Relaxed structures from a DFT study of AlCl3 adsorbed on bare Si(111), with adatoms and rest atoms (2×2)

They can include metastable forms and reference structures, such as a clean host or a free molecule. Learned potentials proposed many of the starting structures, and made any amorphous part.

A slab (AlCl3H12Si75), relaxed in r2SCAN+rVV10 with the first 36 atoms held:
91
Lattice="13.3149 0 0 -6.6574 11.531 0 0 0 31" pbc="T T F"
H 2.221 0.004 5
H 8.894 0.004 5.002
H 5.543 1.939 5.002
H 12.199 1.91 5.002
H 2.236 3.848 5.002
H 8.879 3.847 5
H -1.115 5.782 5.002
H 5.541 5.754 5.002
H -4.421 7.691 5.002
H 2.221 7.691 5
H -1.116 9.598 5.002
H 5.543 9.626 5.002
Si 2.219 0 6.497
Si 8.877 0 6.497
Si -1.11 1.922 6.497
Si 5.548 1.922 6.497
Si 2.219 3.844 6.497
Si 8.877 3.844 6.497
Si -1.11 5.766 6.497
Si 5.548 5.766 6.497
Si -4.438 7.687 6.497
Si 2.219 7.687 6.497
Si -1.11 9.609 6.497
Si 5.548 9.609 6.497
Si 0 0 7.282
Si 6.657 0 7.282
Si 3.329 1.922 7.282
Si 9.986 1.922 7.282
Si 0 3.844 7.282
Si 6.657 3.844 7.282
Si -3.329 5.766 7.282
Si 3.329 5.766 7.282
Si 0 7.687 7.282
Si 6.657 7.687 7.282
Si -3.329 9.609 7.282
Si 3.329 9.609 7.282
Si 0.063 0.002 9.623
Si 3.299 1.869 9.623
Si 9.952 1.985 9.629
Si 6.729 3.845 9.629
Si 9.951 5.705 9.628
Si 3.294 5.828 9.629
Si 0.072 7.689 9.629
Si 3.294 9.548 9.629
Si -3.359 9.664 9.623
Si 6.672 0.002 9.662
Si -0.005 3.857 9.662
Si 6.651 7.678 9.662
Si 11.091 0 10.077
Si 4.441 3.849 10.078
Si -2.216 7.683 10.076
Si 4.465 0.001 10.486
Si 1.098 1.946 10.486
Si 7.761 1.912 10.526
Si -2.204 3.845 10.526
Si 1.104 5.755 10.527
Si 7.761 5.779 10.526
Si 4.453 7.689 10.526
Si 1.103 9.622 10.526
Si 7.755 9.588 10.486
Si 11.089 0.007 12.343
Si 4.448 3.859 12.345
Si -2.211 7.684 12.343
Si 4.395 0.005 12.876
Si 1.136 1.885 12.876
Si 7.847 2.049 12.934
Si 10.951 3.852 12.933
Si 7.838 5.64 12.934
Si 1.181 5.897 12.935
Si 4.293 7.687 12.934
Si 1.191 9.488 12.934
Si -5.524 9.651 12.876
Si 8.989 0.003 13.468
Si 12.134 1.833 13.475
Si 5.506 2.037 13.475
Si 2.341 3.863 13.475
Si 5.496 5.676 13.469
Si -1.162 5.863 13.466
Si -4.319 7.673 13.473
Si -1.151 9.503 13.473
Si 5.474 9.708 13.474
Si 2.221 0.002 13.712
Si 8.878 3.847 14.045
Si 2.221 7.69 14.045
Si 11.108 0.004 14.756
Si 4.436 3.838 14.757
Si -2.222 7.698 14.754
Al 2.22 0.005 16.186
Cl 1.181 1.793 16.747
Cl 4.285 0.011 16.757
Cl -5.468 9.746 16.755

A slab (AlCl3H12Si75), relaxed in r2SCAN+rVV10 with the first 36 atoms held:
91
Lattice="13.3149 0 0 -6.6574 11.531 0 0 0 31" pbc="T T F"
H 2.221 0.004 5
H 8.894 0.004 5.002
H 5.543 1.939 5.002
H 12.199 1.91 5.002
H 2.236 3.848 5.002
H 8.879 3.847 5
H -1.115 5.782 5.002
H 5.541 5.754 5.002
H -4.421 7.691 5.002
H 2.221 7.691 5
H -1.116 9.598 5.002
H 5.543 9.626 5.002
Si 2.219 0 6.497
Si 8.877 0 6.497
Si -1.11 1.922 6.497
Si 5.548 1.922 6.497
Si 2.219 3.844 6.497
Si 8.877 3.844 6.497
Si -1.11 5.766 6.497
Si 5.548 5.766 6.497
Si -4.438 7.687 6.497
Si 2.219 7.687 6.497
Si -1.11 9.609 6.497
Si 5.548 9.609 6.497
Si 0 0 7.282
Si 6.657 0 7.282
Si 3.329 1.922 7.282
Si 9.986 1.922 7.282
Si 0 3.844 7.282
Si 6.657 3.844 7.282
Si -3.329 5.766 7.282
Si 3.329 5.766 7.282
Si 0 7.687 7.282
Si 6.657 7.687 7.282
Si -3.329 9.609 7.282
Si 3.329 9.609 7.282
Si 0.06 0.002 9.624
Si 3.3 1.871 9.624
Si 9.951 1.986 9.626
Si 6.731 3.845 9.626
Si 9.95 5.704 9.626
Si 3.294 5.829 9.626
Si 0.072 7.689 9.626
Si 3.293 9.548 9.626
Si -3.358 9.662 9.624
Si 6.668 0.002 9.667
Si -0.003 3.854 9.666
Si 6.653 7.681 9.667
Si 11.086 0.002 10.072
Si 4.444 3.853 10.072
Si -2.215 7.679 10.073
Si 4.458 0 10.494
Si 1.101 1.94 10.494
Si 7.761 1.911 10.525
Si -2.204 3.846 10.525
Si 1.104 5.757 10.525
Si 7.76 5.779 10.525
Si 4.452 7.688 10.525
Si 1.104 9.622 10.525
Si 7.758 9.595 10.495
Si 11.088 0.011 12.334
Si 4.451 3.857 12.334
Si -2.214 7.682 12.335
Si 4.389 0.002 12.892
Si 1.14 1.883 12.892
Si 7.846 2.047 12.933
Si 10.953 3.855 12.932
Si 7.837 5.641 12.932
Si 1.179 5.899 12.931
Si 4.292 7.686 12.931
Si 1.191 9.488 12.931
Si -5.524 9.657 12.893
Si 8.992 0.002 13.467
Si 12.131 1.831 13.468
Si 5.505 2.04 13.468
Si 2.348 3.87 13.462
Si 5.493 5.673 13.467
Si -1.163 5.868 13.468
Si -4.314 7.671 13.469
Si -1.15 9.492 13.462
Si 5.465 9.711 13.462
Si 2.22 0.003 13.774
Si 8.879 3.846 14.04
Si 2.22 7.69 14.044
Si 11.133 0.002 14.757
Si 4.42 3.817 14.757
Si -2.233 7.723 14.757
Al 2.22 0.004 16.257
Cl 3.027 1.88 16.936
Cl -3.217 9.896 16.934
Cl -6.467 11.297 16.934

A slab (AlCl3H12Si75), relaxed in r2SCAN+rVV10 with the first 36 atoms held:
91
Lattice="13.3149 0 0 -6.6574 11.531 0 0 0 31" pbc="T T F"
H 2.221 0.004 5
H 8.894 0.004 5.002
H 5.543 1.939 5.002
H 12.199 1.91 5.002
H 2.236 3.848 5.002
H 8.879 3.847 5
H -1.115 5.782 5.002
H 5.541 5.754 5.002
H -4.421 7.691 5.002
H 2.221 7.691 5
H -1.116 9.598 5.002
H 5.543 9.626 5.002
Si 2.219 0 6.497
Si 8.877 0 6.497
Si -1.11 1.922 6.497
Si 5.548 1.922 6.497
Si 2.219 3.844 6.497
Si 8.877 3.844 6.497
Si -1.11 5.766 6.497
Si 5.548 5.766 6.497
Si -4.438 7.687 6.497
Si 2.219 7.687 6.497
Si -1.11 9.609 6.497
Si 5.548 9.609 6.497
Si 0 0 7.282
Si 6.657 0 7.282
Si 3.329 1.922 7.282
Si 9.986 1.922 7.282
Si 0 3.844 7.282
Si 6.657 3.844 7.282
Si -3.329 5.766 7.282
Si 3.329 5.766 7.282
Si 0 7.687 7.282
Si 6.657 7.687 7.282
Si -3.329 9.609 7.282
Si 3.329 9.609 7.282
Si 0.045 0.002 9.609
Si 3.294 1.874 9.627
Si 9.954 1.98 9.614
Si 6.735 3.836 9.635
Si 9.956 5.699 9.632
Si 3.299 5.835 9.633
Si 0.077 7.698 9.635
Si 3.297 9.554 9.614
Si -3.364 9.66 9.627
Si 6.676 0.002 9.67
Si -0.009 3.858 9.666
Si 6.648 7.676 9.666
Si 11.083 0.001 10.054
Si 4.444 3.852 10.076
Si -2.214 7.681 10.076
Si 4.459 0.001 10.483
Si 1.09 1.938 10.483
Si 7.771 1.906 10.542
Si -2.206 3.836 10.534
Si 1.106 5.756 10.524
Si 7.763 5.777 10.524
Si 4.451 7.698 10.534
Si 1.114 9.628 10.542
Si 7.747 9.596 10.483
Si 11.103 0.004 12.282
Si 4.461 3.861 12.347
Si -2.196 7.679 12.348
Si 4.436 0.003 12.885
Si 1.078 1.922 12.88
Si 10.965 3.819 12.942
Si 7.845 5.633 12.933
Si 1.185 5.902 12.934
Si 4.308 7.718 12.943
Si 7.734 9.613 12.88
Si 7.883 2.017 12.957
Si 1.227 9.518 12.958
Si 9.097 0.002 13.527
Si 12.077 1.757 13.513
Si 5.534 2.051 13.48
Si 2.348 3.868 13.47
Si 5.5 5.696 13.459
Si -1.159 5.84 13.459
Si -4.309 7.666 13.47
Si -1.122 9.486 13.481
Si 5.418 9.78 13.512
Si 2.202 0.002 13.587
Si 8.888 3.844 14.043
Si 2.23 7.69 14.043
Si 4.448 3.862 14.754
Si -2.21 7.673 14.754
Si 11.128 0.002 14.962
Cl 2.147 0.002 15.683
Al 11.725 0.002 17.312
Cl 12.056 1.799 18.323
Cl 5.454 9.741 18.312

A slab (H12Si75), relaxed in r2SCAN+rVV10 with the first 36 atoms held:
87
Lattice="13.3149 0 0 -6.6574 11.531 0 0 0 27" pbc="T T F"
H 2.221 0.004 5
H 8.894 0.004 5.002
H 5.543 1.939 5.002
H 12.199 1.91 5.002
H 2.236 3.848 5.002
H 8.879 3.847 5
H -1.115 5.782 5.002
H 5.541 5.754 5.002
H -4.421 7.691 5.002
H 2.221 7.691 5
H -1.116 9.598 5.002
H 5.543 9.626 5.002
Si 2.219 0 6.497
Si 8.877 0 6.497
Si -1.11 1.922 6.497
Si 5.548 1.922 6.497
Si 2.219 3.844 6.497
Si 8.877 3.844 6.497
Si -1.11 5.766 6.497
Si 5.548 5.766 6.497
Si -4.438 7.687 6.497
Si 2.219 7.687 6.497
Si -1.11 9.609 6.497
Si 5.548 9.609 6.497
Si 0 0 7.282
Si 6.657 0 7.282
Si 3.329 1.922 7.282
Si 9.986 1.922 7.282
Si 0 3.844 7.282
Si 6.657 3.844 7.282
Si -3.329 5.766 7.282
Si 3.329 5.766 7.282
Si 0 7.687 7.282
Si 6.657 7.687 7.282
Si -3.329 9.609 7.282
Si 3.329 9.609 7.282
Si 0.071 0.002 9.626
Si 3.294 1.862 9.625
Si 9.952 1.984 9.626
Si 6.729 3.845 9.626
Si 9.951 5.705 9.626
Si 3.295 5.828 9.626
Si 0.071 7.689 9.626
Si 3.294 9.549 9.626
Si -3.363 9.672 9.626
Si 6.659 0.002 9.666
Si 0.001 3.846 9.666
Si 6.658 7.689 9.666
Si 11.096 0.001 10.065
Si 4.439 3.845 10.065
Si -2.219 7.688 10.066
Si 4.456 0.001 10.516
Si 1.102 1.938 10.516
Si 7.761 1.91 10.516
Si -2.203 3.845 10.516
Si 1.103 5.754 10.516
Si 7.76 5.78 10.516
Si 4.455 7.689 10.516
Si 1.103 9.624 10.516
Si 7.76 9.597 10.516
Si 11.103 0.007 12.333
Si 4.441 3.849 12.332
Si -2.216 7.697 12.333
Si 4.297 0.005 12.919
Si 1.185 1.802 12.919
Si 7.84 2.048 12.92
Si 10.955 3.849 12.919
Si 7.841 5.646 12.919
Si 1.182 5.892 12.92
Si 4.298 7.692 12.919
Si 1.185 9.49 12.919
Si -5.474 9.736 12.92
Si 8.989 0.004 13.447
Si 12.155 1.835 13.447
Si 5.496 2.019 13.448
Si 2.329 3.848 13.448
Si 5.497 5.676 13.446
Si -1.162 5.864 13.447
Si -4.328 7.691 13.448
Si -1.16 9.522 13.447
Si 5.496 9.706 13.448
Si 2.221 0.003 14.029
Si 8.879 3.847 14.029
Si 2.221 7.691 14.029
Si 11.098 0.004 14.73
Si 4.44 3.848 14.73
Si -2.216 7.692 14.73
